Relaxed structures from a DFT study of the aqueous equilibrium [TiO(OH)4]²⁻ + H3PO4 ⇌ [Ti(PO4)(OH)3(H2O)]²⁻ + H2O; ligand, in any protonation state: phosphate

They can include metastable forms and fragments. Learned potentials proposed many of the starting structures.

A dissolved species (5 H, 8 O, 1 P and 1 Ti atoms, charge -2, singlet), relaxed in B3LYP-D4 in a continuum of water:
15
pbc="F F F"
Ti 0.455 0.6 0.482
O 0.926 -1.106 -0.576
P 0.044 -0.738 -1.837
O -0.293 0.748 -1.356
O -1.243 -1.56 -1.819
O 0.809 -0.767 -3.135
O -1.599 -0.641 0.727
O 1.027 -0.325 2.008
O -0.632 1.924 1.246
O 1.97 1.64 0.227
H 1.282 -1.256 1.938
H -1.679 -1.118 -0.143
H -1.566 1.71 1.391
H 1.987 2.225 -0.547
H -1.488 -1.336 1.393

A dissolved species (7 H, 9 O, 1 P and 1 Ti atoms, charge -2, singlet), relaxed in B3LYP-D4 in a continuum of water:
18
pbc="F F F"
Ti 0.428 -1.076 0.434
O 1.801 1.304 -1.829
P 0.192 1.139 -2.014
O -0.118 -0.231 -1.335
O -0.493 2.26 -1.239
O -0.076 1.127 -3.496
O -1.769 -1.62 0.261
O 2.012 0.055 0.525
O 1.061 -2.527 -0.086
O 0.129 -1.338 2.311
O -0.716 1.226 1.21
H 2.056 0.9 -0.949
H -2.287 -1.484 1.071
H -2.188 -1.07 -0.421
H 1.927 0.778 1.166
H 0.398 -2.198 2.665
H -1.652 1.064 1.399
H -0.704 1.692 0.326

A dissolved species (5 H, 8 O, 1 P and 1 Ti atoms, charge -2, singlet), relaxed in B3LYP-D4 in a continuum of water:
15
pbc="F F F"
Ti -0.233 -0.74 -1.065
O 1.844 1.051 1.133
P 0.625 1.934 0.519
O 0.299 1.199 -0.824
O 1.13 3.335 0.325
O -0.587 1.798 1.44
O -1.937 0.081 0.016
O 1.572 -1.115 -0.422
O -0.373 -0.828 -2.726
O -0.937 -2.436 -0.533
H 1.87 0.158 0.682
H -1.56 0.764 0.667
H -2.449 -0.561 0.532
H 1.756 -2.029 -0.159
H -1.021 -2.611 0.416

A dissolved species (3 H, 7 O, 1 P and 1 Ti atoms, charge -2, singlet), relaxed in B3LYP-D4 in a continuum of water:
12
pbc="F F F"
Ti -0.338 0.89 0.445
O -0.904 -1.072 -0.106
P 0.461 -1.466 -0.728
O 1.223 -0.127 -0.582
O 1.161 -2.558 0.244
O 0.437 -2.1 -2.078
O 0.25 2.514 -0.38
O -2.187 1.344 0.542
O 0.182 0.864 2.036
H 1.243 -2.255 1.164
H 1.184 2.757 -0.296
H -2.713 1.209 -0.261

A dissolved species (3 H, 7 O, 1 P and 1 Ti atoms, charge -2, singlet), relaxed in B3LYP-D4 in a continuum of water:
12
pbc="F F F"
Ti -0.468 -0.442 0.209
O 1.473 -0.077 0.399
P 1.537 1.203 -0.558
O -0.025 1.16 -0.9
O 1.899 2.45 0.214
O 2.378 0.934 -1.783
O -2.19 -0.27 -0.464
O -0.797 -0.258 2.025
O -0.225 -2.215 -0.287
H -1.715 -0.318 2.333
H -2.515 0.444 -1.031
H 0.651 -2.611 -0.156

A dissolved species (7 H, 9 O, 1 P and 1 Ti atoms, charge -2, singlet), relaxed in B3LYP-D4 in a continuum of water:
18
pbc="F F F"
Ti 0.213 -0.507 -0.845
O 0.929 -0.631 0.896
P 0.671 -0.003 2.362
O -0.782 -0.392 2.706
O 1.694 -0.59 3.313
O 0.81 1.52 2.172
O 1.85 -0.091 -1.661
O 0.113 -2.342 -1.164
O -0.895 0.016 -2.274
O -1.704 -0.578 0.307
O -0.014 1.679 -0.27
H 1.829 0.131 -2.604
H -0.312 -2.653 -1.978
H -1.48 0.786 -2.223
H -1.481 -0.497 1.299
H -2.324 0.137 0.1
H 0.546 2.245 -0.821
H 0.335 1.766 0.683

A dissolved species (5 H, 8 O, 1 P and 1 Ti atoms, charge -2, singlet), relaxed in B3LYP-D4 in a continuum of water:
15
pbc="F F F"
Ti -1.155 -0.329 0.156
O 1.645 0.812 -1.872
P 2.069 0.064 -0.625
O 0.831 -0.612 0.041
O 3.215 -0.903 -0.751
O 2.505 1.253 0.417
O -0.856 0.691 1.719
O -3.029 -0.084 0.282
O -1.348 -2.198 0.238
O -1.054 0.558 -1.477
H -3.417 0.798 0.186
H 0.08 0.878 1.895
H 2.88 0.904 1.242
H -2.244 -2.558 0.322
H -0.122 0.726 -1.774

A dissolved species (5 H, 8 O, 1 P and 1 Ti atoms, charge -2, singlet), relaxed in B3LYP-D4 in a continuum of water:
15
pbc="F F F"
Ti -0.349 0.656 0.916
O -0.545 -1.203 -0.226
P -0.029 -1.312 -1.662
O -0.642 -0.06 -2.457
O 1.547 -1.058 -1.586
O -0.306 -2.558 -2.427
O -1.679 -0.175 2.032
O -0.947 1.56 -0.397
O 0.029 2.024 2.185
O 1.559 0.208 0.646
H 1.735 -0.523 -0.732
H 0.395 1.754 3.041
H -2.141 -0.925 1.63
H 2.182 0.925 0.834
H -0.809 0.687 -1.796

A dissolved species (5 H, 8 O, 1 P and 1 Ti atoms, charge -2, singlet), relaxed in B3LYP-D4 in a continuum of water:
15
pbc="F F F"
Ti -0.317 0.477 0.865
O 0.348 -2.501 -1.043
P 1.372 -1.387 -1.195
O 1.288 -0.45 0.061
O 2.777 -1.822 -1.509
O 0.894 -0.402 -2.404
O -1.801 1.425 1.53
O -0.351 1.396 -0.815
O -1.19 -1.161 0.842
O 0.758 0.96 2.321
H 0.347 0.336 -2.025
H -2.664 1.429 1.091
H -1.086 2.007 -0.977
H -0.752 -1.81 0.232
H 0.377 1.506 3.026

A dissolved species (3 H, 7 O, 1 P and 1 Ti atoms, charge -2, singlet), relaxed in B3LYP-D4 in a continuum of water:
12
pbc="F F F"
Ti -0.436 -0.052 -0.416
O 0.941 -0.618 0.926
P 1.415 0.852 1.335
O 0.396 1.574 0.334
O 1.083 1.162 2.776
O 2.85 1.104 0.936
O -0.021 0.4 -2.169
O -0.732 -1.872 -0.654
O -2.157 0.458 0.059
H -0.2 -0.252 -2.865
H -0.262 -2.579 -0.19
H -2.878 -0.177 -0.071

A dissolved species (7 H, 9 O, 1 P and 1 Ti atoms, charge -2, singlet), relaxed in B3LYP-D4 in a continuum of water:
18
pbc="F F F"
Ti 0.4 0.29 -1.01
O -0.376 1.17 0.796
P -0.981 0.414 1.982
O 0.102 -0.67 2.42
O -1.416 1.217 3.161
O -2.224 -0.411 1.409
O -0.797 1.337 -2.048
O 1.332 -1.023 0.243
O 1.233 -0.515 -2.496
O 1.727 1.635 -0.815
O -1.13 -1.025 -0.802
H 0.682 -0.906 1.585
H -1.933 -0.745 0.476
H -1.659 0.949 -2.258
H 2.271 -0.808 0.341
H 1.915 -1.175 -2.3
H 1.643 2.185 -0.022
H -0.789 -1.92 -0.66

A dissolved species (3 H, 7 O, 1 P and 1 Ti atoms, charge -2, singlet), relaxed in B3LYP-D4 in a continuum of water:
12
pbc="F F F"
Ti -0.276 -0.234 -0.299
O 1.484 -0.56 0.603
P 1.544 0.826 1.388
O 0.145 1.351 0.799
O 1.461 0.624 2.883
O 2.69 1.689 0.915
O -1.814 0.711 -0.826
O 0.431 -0.567 -1.98
O -1.08 -1.73 0.433
H -0.15 -0.518 -2.755
H -2.404 0.282 -1.467
H -2.031 -1.874 0.308

A dissolved species (7 H, 9 O, 1 P and 1 Ti atoms, charge -2, singlet), relaxed in B3LYP-D4 in a continuum of water:
18
pbc="F F F"
Ti -0.11 0.96 -0.314
O 1.026 -0.449 -0.914
P 1.243 -2.014 -0.604
O -0.129 -2.669 -0.878
O 2.345 -2.532 -1.507
O 1.597 -2.083 0.896
O -0.437 1.629 -2.016
O -1.588 1.743 0.607
O 1.167 2.229 0.179
O 0.349 0.026 1.69
O -1.607 -0.63 -0.476
H -1.088 2.34 -2.118
H -1.378 2.601 1.005
H 1.539 2.157 1.072
H -0.441 -0.205 2.201
H 0.848 -0.847 1.514
H -1.136 -1.531 -0.621
H -2.199 -0.725 0.285

A dissolved species (7 H, 9 O, 1 P and 1 Ti atoms, charge -2, singlet), relaxed in B3LYP-D4 in a continuum of water:
18
pbc="F F F"
Ti -0.791 0.082 -0.462
O -0.04 0.436 1.348
P 1.277 0.009 2.081
O 1.224 -1.609 2.037
O 2.47 0.472 1.248
O 1.293 0.423 3.526
O -1.084 1.974 -0.6
O -2.523 -0.381 0.043
O -0.078 -1.744 -0.188
O 1.366 0.547 -1.123
O -0.961 -0.21 -2.336
H 1.91 0.573 -0.274
H 0.784 -1.867 1.162
H -1.402 2.287 -1.459
H -1.839 -0.513 -2.612
H 0.169 -2.253 -0.973
H -3.182 0.33 0.068
H 1.407 1.444 -1.488

A dissolved species (7 H, 9 O, 1 P and 1 Ti atoms, charge -2, singlet), relaxed in B3LYP-D4 in a continuum of water:
18
pbc="F F F"
Ti -0.08 0.923 -0.218
O 1.021 -0.501 -0.836
P 1.219 -2.073 -0.54
O -0.155 -2.713 -0.827
O 2.323 -2.59 -1.441
O 1.566 -2.156 0.962
O -0.451 1.573 -1.919
O -1.542 1.713 0.72
O 1.218 2.179 0.259
O 0.389 -0.014 1.757
O -1.63 -0.66 -0.399
H -1.081 2.305 -2.007
H -1.312 2.552 1.148
H 1.41 2.893 -0.367
H -0.387 -0.206 2.303
H 0.859 -0.905 1.582
H -1.166 -1.558 -0.555
H -2.2 -0.762 0.377

A dissolved species (5 H, 8 O, 1 P and 1 Ti atoms, charge -2, singlet), relaxed in B3LYP-D4 in a continuum of water:
15
pbc="F F F"
Ti 0.527 -0.115 -0.589
O -0.867 -1.158 0.386
P -0.578 -0.577 1.845
O 0.758 0.173 1.446
O -1.655 0.451 2.183
O -0.377 -1.661 2.873
O 1.837 1.205 -0.795
O 1.618 -1.566 -0.956
O -0.389 -0.015 -2.238
O -0.998 1.651 -0.178
H 2.159 1.701 -0.028
H 1.221 -2.45 -0.907
H -0.121 -0.665 -2.905
H -1.416 1.408 0.692
H -1.717 1.619 -0.828

A dissolved species (3 H, 7 O, 1 P and 1 Ti atoms, charge -2, singlet), relaxed in B3LYP-D4 in a continuum of water:
12
pbc="F F F"
Ti 0.119 0.242 1.123
O 1.142 -0.535 -2.571
P -0.211 -0.133 -2.041
O -1 -1.461 -1.526
O -1.133 0.572 -2.996
O -0.03 0.717 -0.713
O -0.262 -1.397 1.144
O 1.858 0.562 1.725
O -1.157 1.151 2.164
H -0.768 -1.67 -0.586
H 2.465 -0.151 1.972
H -1.021 2.101 2.304

A dissolved species with 12 outer waters (29 H, 20 O, 1 P and 1 Ti atoms, charge -2, singlet), relaxed in B3LYP-D4 in a continuum of water:
51
pbc="F F F"
Ti -0.307 0.998 1.01
O 0.451 -0.212 -0.48
P -0.646 0.126 -1.562
O -1.339 1.29 -0.761
O -1.619 -1.051 -1.696
O -0.048 0.561 -2.883
O -1.899 -0.876 1.064
O 0.566 -0.048 2.312
O -1.623 1.855 1.976
O 0.872 2.374 0.886
H 0.404 -1.013 2.357
H -1.998 -1.134 0.118
H -2.559 1.561 1.981
H 1.6 2.445 0.196
H -1.453 -1.644 1.487
O -4.056 1.571 -0.905
H -3.069 1.548 -0.862
H -4.265 0.785 -1.457
O -0.176 -2.758 2.057
H 0.338 -2.963 1.229
H -0.201 -3.567 2.588
O 1.179 -2.824 -0.269
H 0.64 -3.212 -0.991
H 0.99 -1.854 -0.349
O 2.69 2.859 2.945
H 2.501 2.136 3.588
H 1.978 2.757 2.272
O -0.526 -3.367 -2.435
H -1.019 -2.544 -2.16
H -1.194 -4.061 -2.534
O -4.176 0.608 1.695
H -4.266 0.974 0.781
H -3.514 -0.106 1.575
O 0.553 -1.667 -4.477
H 0.343 -0.853 -3.965
H 0.218 -2.383 -3.902
O 1.911 0.697 4.506
H 2.62 0.049 4.634
H 1.405 0.372 3.711
O 2.901 2.645 -0.796
H 3.625 2.361 -0.191
H 2.873 1.994 -1.539
O 2.616 0.963 -2.945
H 1.635 0.803 -2.92
H 3.013 0.088 -2.818
O -4.19 -0.782 -2.429
H -3.235 -0.915 -2.183
H -4.666 -1.497 -1.98
O 4.669 1.997 1.256
H 4.022 2.32 1.936
H 5.43 2.591 1.328

A dissolved species with 12 outer waters (29 H, 20 O, 1 P and 1 Ti atoms, charge -2, singlet), relaxed in B3LYP-D4 in a continuum of water:
51
pbc="F F F"
Ti 0.232 0.405 1.366
O 0.686 -0.994 -0.117
P -0.14 -0.284 -1.267
O -0.503 1.012 -0.448
O -1.401 -1.09 -1.561
O 0.702 0.024 -2.487
O -1.794 -0.854 1.281
O 0.717 -0.814 2.712
O -0.819 1.673 2.25
O 1.803 1.309 1.321
H 1.684 -0.941 2.803
H -1.913 -1.125 0.345
H -1.797 1.593 2.228
H 1.895 2.149 0.777
H -1.652 -1.695 1.783
O 1.679 -2.383 -3.444
H 1.37 -1.473 -3.222
H 0.926 -2.939 -3.143
O -0.865 -3.017 2.696
H -0.477 -3.451 1.904
H -0.213 -2.296 2.877
O -0.638 -3.625 -2.348
H -0.264 -3.874 -1.476
H -1.009 -2.729 -2.158
O 0.397 -3.671 0.28
H 0.525 -2.695 0.146
H 1.293 -4.028 0.371
O -3.787 0.216 -1.936
H -3.647 1.097 -1.552
H -2.92 -0.241 -1.807
O 1.594 2.559 -2.672
H 1.294 1.612 -2.612
H 2.458 2.523 -3.108
O 3.584 -0.494 2.436
H 3.148 0.279 2.011
H 4.022 -0.133 3.222
O -0.667 4.106 0.976
H -0.703 3.273 1.512
H -0.705 4.83 1.619
O -3.598 1.252 1.709
H -3.399 1.747 0.881
H -3.183 0.377 1.562
O 1.851 3.546 -0.112
H 1.734 3.225 -1.041
H 0.962 3.851 0.181
O 3.149 -1.997 -0.99
H 2.37 -1.573 -0.568
H 2.794 -2.248 -1.868
O -2.642 2.604 -0.57
H -2.278 3.405 -0.149
H -1.853 1.999 -0.592

A dissolved species with 12 outer waters (27 H, 19 O, 1 P and 1 Ti atoms, charge -2, singlet), relaxed in B3LYP-D4 in a continuum of water:
48
pbc="F F F"
Ti -1.108 -0.605 -0.256
O 0.717 -0.541 0.613
P 1.47 0.219 -0.549
O 0.198 0.335 -1.488
O 1.971 1.58 -0.104
O 2.551 -0.645 -1.17
O -2.495 0.035 -1.321
O -1.851 -0.123 1.396
O -1.242 -2.373 -0.524
H -2.822 -0.002 1.379
H -2.548 0.943 -1.72
H -0.621 -3.035 -0.081
O 1.01 2.886 2.049
H 1.358 2.379 1.267
H 1.799 3.132 2.554
O 1.302 -0.911 3.222
H 0.665 -0.231 3.54
H 1.218 -0.811 2.242
O -0.601 1.126 3.493
H -0.039 1.785 3.022
H -1.102 0.685 2.763
O 1.673 3.871 -1.505
H 1.209 4.475 -0.907
H 1.795 3.037 -0.978
O -4.611 0.119 0.505
H -4.959 1.023 0.533
H -3.996 0.11 -0.264
O -2.656 2.507 -2.457
H -2.796 3.183 -1.777
H -1.71 2.615 -2.741
O -0.047 2.448 -3.178
H 0.06 1.622 -2.646
H 0.516 3.089 -2.686
O 4.916 0.45 -1.89
H 5.379 -0.252 -2.368
H 4.048 0.046 -1.63
O 2.845 -3.179 -0.344
H 3.516 -3.15 0.355
H 2.737 -2.233 -0.635
O 0.249 -3.412 3.305
H 0.82 -3.956 3.868
H 0.635 -2.497 3.352
O 0.422 -4.061 0.625
H 0.394 -3.856 1.591
H 1.311 -3.755 0.316
O -3.71 -1.688 -3.09
H -3.274 -1.071 -2.454
H -4.592 -1.312 -3.226

A dissolved species with 12 outer waters (27 H, 19 O, 1 P and 1 Ti atoms, charge -2, singlet), relaxed in B3LYP-D4 in a continuum of water:
48
pbc="F F F"
Ti -0.678 -0.739 0.499
O 1.172 0.031 0.263
P 0.71 1.427 -0.325
O -0.831 1.17 -0.111
O 1.222 2.59 0.506
O 1.045 1.542 -1.802
O -2.477 -0.878 0.03
O -0.772 -0.942 2.325
O -0.091 -2.299 -0.294
H -1.689 -0.999 2.683
H -2.874 -0.21 -0.588
H 0.873 -2.425 -0.495
O -3.585 -1.01 2.594
H -3.968 -1.882 2.769
H -3.418 -0.995 1.624
O 3.813 2.321 1.498
H 3.721 1.393 1.806
H 2.928 2.497 1.107
O 2.512 -2.527 -1.058
H 2.466 -1.831 -1.764
H 2.681 -3.356 -1.531
O -1.002 -2.205 -2.944
H -1.928 -2.455 -2.735
H -0.581 -2.247 -2.055
O 0.51 2.77 3.162
H 0.749 2.698 2.209
H 0.715 1.887 3.531
O 3.117 -0.346 2.159
H 2.542 -0.237 2.946
H 2.474 -0.272 1.416
O -3.478 -2.802 -1.694
H -3.131 -2.215 -0.98
H -3.423 -3.698 -1.33
O -3.383 0.852 -1.883
H -2.568 0.794 -2.447
H -4.085 0.449 -2.416
O 2.28 -0.566 -2.949
H 1.832 0.211 -2.518
H 1.639 -0.885 -3.601
O 1.653 5.032 -0.6
H 1.487 4.14 -0.202
H 1.868 5.599 0.154
O 1.066 0.115 4.019
H 0.947 -0.216 4.922
H 0.365 -0.323 3.473
O -1.08 0.551 -3.338
H -0.335 0.919 -2.807
H -1.01 -0.427 -3.23
